Relaxed crystal structures

CsP4N7 (Pnma), relaxed in r2SCAN+rVV10:
{"group": "Pnma", "cell": {"a": 9.973, "b": 12.43, "c": 4.713}, "sites": [["Cs", "4c", 0.1446, 0.25, 0.2212], ["P", "8d", 0.0887, 0.6293, 0.2161], ["P", "8d", 0.157, 0.5004, 0.7237], ["N", "4c", 0.3774, 0.25, 0.7955], ["N", "8d", 0.058, 0.0967, 0.6791], ["N", "8d", 0.1157, 0.6052, 0.8885], ["N", "8d", 0.2017, 0.5452, 0.3896]]}

CsPO3 (Pnma), relaxed in r2SCAN+rVV10:
{"group": "Pnma", "cell": {"a": 4.57, "b": 6.474, "c": 12.837}, "sites": [["Cs", "4c", 0.2049, 0.25, 0.1018], ["P", "4c", 0.3485, 0.25, 0.8236], ["O", "4c", 0.1899, 0.25, 0.7112], ["O", "8d", 0.2098, 0.5514, 0.378]]}

CsPO3 (P21/c), relaxed in r2SCAN+rVV10:
{"group": "P2_1/n", "cell": {"a": 11.637, "b": 4.579, "c": 7.222, "beta": 96.96}, "sites": [["Cs", "4e", 0.5735, 0.2547, 0.2798], ["P", "4e", 0.2867, 0.8043, 0.14], ["O", "4e", 0.2679, 0.1448, 0.1917], ["O", "4e", 0.2143, 0.7447, 0.9599], ["O", "4e", 0.4137, 0.751, 0.1569]]}

Cs2P2S6 (Immm), relaxed in r2SCAN+rVV10:
{"group": "Immm", "cell": {"a": 9.451, "b": 8.718, "c": 7.14}, "sites": [["Cs", "4h", 0, 0.2344, 0.5], ["P", "4e", 0.1571, 0, 0], ["S", "4g", 0, 0.179, 0], ["S", "8m", 0.2641, 0, 0.2375]]}

CsPO3 (P21/c), relaxed in r2SCAN+rVV10:
{"group": "P2_1/n", "cell": {"a": 12.608, "b": 4.277, "c": 6.741, "beta": 96.39}, "sites": [["Cs", "4e", 0.5901, 0.3621, 0.273], ["P", "4e", 0.3183, -0.0025, 0.1866], ["O", "4e", 0.279, 0.248, 0.3431], ["O", "4e", 0.3214, 0.147, 0.9881], ["O", "4e", 0.4155, 0.8475, 0.2901]]}

Cs7GaP8O24 (P1), relaxed in r2SCAN+rVV10:
{"group": "P1", "cell": {"a": 12.381, "b": 8.495, "c": 8.233, "alpha": 56.11, "beta": 95.91, "gamma": 87.92}, "sites": [["Ga", "1a", 0.567, 0.9265, 0.311], ["Cs", "1a", 0.5995, 0.458, 0.27], ["Cs", "1a", 0.9046, 0.2809, 0.211], ["Cs", "1a", 0.91, 0.762, 0.2381], ["Cs", "1a", 0.4201, 0.3821, 0.7627], ["Cs", "1a", 0.4122, 0.8849, 0.7653], ["Cs", "1a", 0.0916, 0.0996, 0.7872], ["Cs", "1a", 0.1, 0.5945, 0.7936], ["P", "1a", 0.3334, 0.3076, 0.2257], ["P", "1a", 0.3284, 0.8352, 0.2138], ["P", "1a", 0.183, 0.0192, 0.3298], ["P", "1a", 0.1962, 0.5096, 0.3357], ["P", "1a", 0.6823, 0.0363, 0.805], ["P", "1a", 0.6752, 0.5703, 0.7602], ["P", "1a", 0.8225, 0.3434, 0.6904], ["P", "1a", 0.8271, 0.853, 0.6872], ["O", "1a", 0.2967, 0.3558, 0.3786], ["O", "1a", 0.2827, 0.8659, 0.3715], ["O", "1a", 0.2285, 0.2213, 0.1837], ["O", "1a", 0.2424, 0.7112, 0.1869], ["O", "1a", 0.7287, 0.0066, 0.645], ["O", "1a", 0.722, 0.5043, 0.629], ["O", "1a", 0.7769, 0.1447, 0.8439], ["O", "1a", 0.7751, 0.6527, 0.8167], ["O", "1a", 0.3205, 0.0173, 1.0158], ["O", "1a", 0.3428, 0.4886, 1.0338], ["O", "1a", 0.1762, -0.0114, 0.5247], ["O", "1a", 0.1885, 0.483, 0.5284], ["O", "1a", 0.6481, 0.4062, -0.0518], ["O", "1a", 0.6823, 0.8486, -0.0054], ["O", "1a", 0.8358, 0.36, 0.5041], ["O", "1a", 0.8433, 0.8887, 0.4936], ["O", "1a", 0.4283, 0.1569, 0.3355], ["O", "1a", 0.4381, 0.7207, 0.3147], ["O", "1a", 0.0859, 0.0129, 0.2126], ["O", "1a", 0.0988, 0.5026, 0.2196], ["O", "1a", 0.5804, 0.1694, 0.6976], ["O", "1a", 0.5851, 0.7291, 0.6197], ["O", "1a", 0.9169, 0.3606, 0.8042], ["O", "1a", 0.9208, 0.8413, 0.8232]]}

Cs2SnP2O7 (P4bm), relaxed in r2SCAN+rVV10:
{"group": "P4bm", "cell": {"a": 8.461, "c": 6.128}, "sites": [["Cs", "4c", 0.3297, 0.8297, 0], ["Sn", "2a", 0, 0, 0.4621], ["P", "4c", 0.128, 0.628, 0.528], ["O", "2b", 0, 0.5, 0.616], ["O", "4c", 0.13, 0.63, 0.2839], ["O", "8d", 0.2824, 0.5733, 0.6356]]}

Cs2HgP4O12 (I-4), relaxed in r2SCAN+rVV10:
{"group": "I-4", "cell": {"a": 7.921, "c": 9.537}, "sites": [["Cs", "2b", 0, 0, 0.5], ["Cs", "2c", 0, 0.5, 0.25], ["Hg", "2d", 0, 0.5, 0.75], ["P", "8g", 0.2114, 0.1421, -0.022], ["O", "8g", 0.176, -0.0501, -0.0761], ["O", "8g", 0.3676, 0.1434, 0.0657], ["O", "8g", 0.2105, 0.2505, -0.1486]]}

CsTa(PO4)2 (P21/m), relaxed in r2SCAN:
{"group": "P2_1/m", "cell": {"a": 5.137, "b": 6.42, "c": 12.506, "beta": 91.78}, "sites": [["Cs", "2e", 0.2484, 0.25, 0.1113], ["Ta", "2e", 0.7522, 0.25, 0.6351], ["P", "2e", 0.2246, 0.25, 0.4481], ["P", "2e", 0.2685, 0.25, 0.8188], ["O", "2e", 0.0594, 0.25, 0.7203], ["O", "2e", 0.4389, 0.25, 0.5347], ["O", "2e", 0.5342, 0.25, 0.754], ["O", "2e", 0.9585, 0.25, 0.4986], ["O", "4f", 0.249, 0.0492, 0.8772], ["O", "4f", 0.2506, 0.0594, 0.3753]]}

CsTa(PO4)2 (C2/m), relaxed in r2SCAN:
{"group": "C2/m", "cell": {"a": 8.722, "b": 5.247, "c": 8.883, "beta": 93.49}, "sites": [["Cs", "2c", 0, 0, 0.5], ["Ta", "2a", 0, 0, 0], ["P", "4i", 0.357, 0, 0.1919], ["O", "4i", 0.2122, 0, 0.0801], ["O", "4i", 0.3217, 0, 0.3524], ["O", "8j", 0.4525, 0.2363, 0.1482]]}

CsNb(PO4)2 (P21/m), relaxed in r2SCAN:
{"group": "P2_1/m", "cell": {"a": 5.142, "b": 6.433, "c": 12.478, "beta": 91.82}, "sites": [["Cs", "2e", 0.2487, 0.25, 0.1133], ["Nb", "2e", 0.7516, 0.25, 0.6354], ["P", "2e", 0.2237, 0.25, 0.448], ["P", "2e", 0.2682, 0.25, 0.8195], ["O", "2e", 0.058, 0.25, 0.721], ["O", "2e", 0.4373, 0.25, 0.5352], ["O", "2e", 0.5335, 0.25, 0.7546], ["O", "2e", 0.9574, 0.25, 0.4981], ["O", "4f", 0.2488, 0.0494, 0.8779], ["O", "4f", 0.2504, 0.0597, 0.3748]]}

CsTa(PO4)2 (P21/m), relaxed in r2SCAN+rVV10:
{"group": "P2_1/m", "cell": {"a": 5.1, "b": 6.402, "c": 12.339, "beta": 92.3}, "sites": [["Cs", "2e", 0.2463, 0.25, 0.1139], ["Ta", "2e", 0.7535, 0.25, 0.6365], ["P", "2e", 0.2198, 0.25, 0.4475], ["P", "2e", 0.2741, 0.25, 0.8219], ["O", "2e", 0.0695, 0.25, 0.7192], ["O", "2e", 0.4313, 0.25, 0.5377], ["O", "2e", 0.5454, 0.25, 0.7596], ["O", "2e", 0.949, 0.25, 0.4953], ["O", "4f", 0.2511, 0.0482, 0.8804], ["O", "4f", 0.2499, 0.0595, 0.3737]]}

Cs3AgP4O12 (P1), relaxed in r2SCAN:
{"group": "P1", "cell": {"a": 12.399, "b": 4.369, "c": 6.774, "alpha": 96.48, "beta": 96, "gamma": 94.45}, "sites": [["Ag", "1a", 0.587, 0.012, 0.33], ["Cs", "1a", 0.8876, 0.7273, 0.2214], ["Cs", "1a", 0.4015, 0.5057, 0.731], ["Cs", "1a", 0.0792, 0.1114, 0.7662], ["P", "1a", 0.3079, 0.9391, 0.1888], ["P", "1a", 0.1689, 0.4315, 0.3154], ["P", "1a", 0.6653, -0.0571, 0.8237], ["P", "1a", 0.7884, 0.4224, 0.6588], ["O", "1a", 0.2635, 0.1997, 0.3404], ["O", "1a", 0.2119, 0.6576, 0.1617], ["O", "1a", 0.6959, 0.6584, 0.6715], ["O", "1a", 0.7675, 0.2014, 0.8303], ["O", "1a", 0.3096, 0.0425, 0.9881], ["O", "1a", 0.1688, 0.6054, 0.5168], ["O", "1a", 0.667, 0.8491, 0.0282], ["O", "1a", 0.7644, 0.2391, 0.4562], ["O", "1a", 0.4076, 0.8425, 0.2999], ["O", "1a", 0.0669, 0.2575, 0.2113], ["O", "1a", 0.5666, 0.0508, 0.7196], ["O", "1a", 0.8981, 0.5881, 0.7197]]}

CsAgP2O6 (C2), relaxed in r2SCAN:
{"group": "C2", "cell": {"a": 11.209, "b": 4.358, "c": 12.601, "beta": 144.39}, "sites": [["Ag", "2a", 0, 0.211, 0], ["Cs", "2b", 0, 0.3226, 0.5], ["P", "4c", 0.88, -0.0523, 0.1361], ["O", "4c", 1.0671, 0.089, 0.224], ["O", "4c", 0.8816, 0.8153, 0.246], ["O", "4c", 0.6955, 0.1958, 0.0038]]}

Cs2AgP3O9 (R3), relaxed in r2SCAN+rVV10:
{"group": "R3", "cell": {"a": 7.788, "c": 18.058}, "sites": [["Cs", "3a", 0, 0, 0.267], ["Cs", "3a", 0, 0, 0.8685], ["Ag", "3a", 0, 0, 0.6601], ["P", "9b", 0.2304, 0.0338, 0.0574], ["O", "9b", 0.2747, 0.0439, 0.1373], ["O", "9b", 0.3771, 0.051, 1.0002], ["O", "9b", 0.1685, 0.198, 1.0354]]}
